Relaxed structures from a DFT study of a free-standing (11-20) film of 10 cation layers cut from wurtzite (P63mc) ZnO; with 1 × (O replaced by NH) on each face per 29 Å² cell

They can include metastable forms, forms that only their symmetry keeps from distorting, and reference structures, such as a clean host or a free molecule. Many lattices were held, and may come from another functional. Learned potentials proposed many of the starting structures, and made any amorphous part.

A film (2 H, 2 N, 18 O and 20 Zn atoms), relaxed in r2SCAN+rVV10:
42
Lattice="5.2 0 0 0 5.5957 0 0 0 30.5" pbc="T T F"
H 4.829 4.25 7.008
N 4.548 3.807 7.878
O 1.955 1.79 7.983
Zn 0.124 2.097 8.204
Zn 2.703 3.506 8.193
Zn 5.188 4.718 9.511
Zn 2.601 0.878 9.564
O 4.575 0.988 9.607
O 1.965 4.624 9.611
O 1.987 1.844 11.208
Zn 0.013 1.895 11.241
Zn 2.607 3.712 11.241
O 4.584 3.764 11.169
Zn 2.601 0.924 12.827
O 4.577 0.943 12.832
O 1.976 4.655 12.839
Zn 5.199 4.673 12.802
O 1.974 1.86 14.443
Zn 5.199 1.875 14.448
O 4.575 3.74 14.426
Zn 2.599 3.725 14.457
Zn 5.196 4.669 16.044
Zn 2.596 0.923 16.054
O 4.571 0.937 16.057
O 1.972 4.654 16.074
O 1.968 1.855 17.668
Zn 5.191 1.873 17.674
Zn 2.59 3.721 17.698
O 4.567 3.738 17.66
Zn 2.6 0.904 19.259
O 4.574 0.954 19.293
O 1.972 4.63 19.33
Zn 5.194 4.682 19.26
O 1.962 1.812 20.893
Zn 5.188 1.921 20.936
O 4.553 3.77 20.89
Zn 2.576 3.678 20.989
Zn 2.708 0.703 22.296
Zn 0.089 4.89 22.31
O 4.54 1.009 22.517
N 1.935 4.587 22.622
H 2.217 4.145 23.492
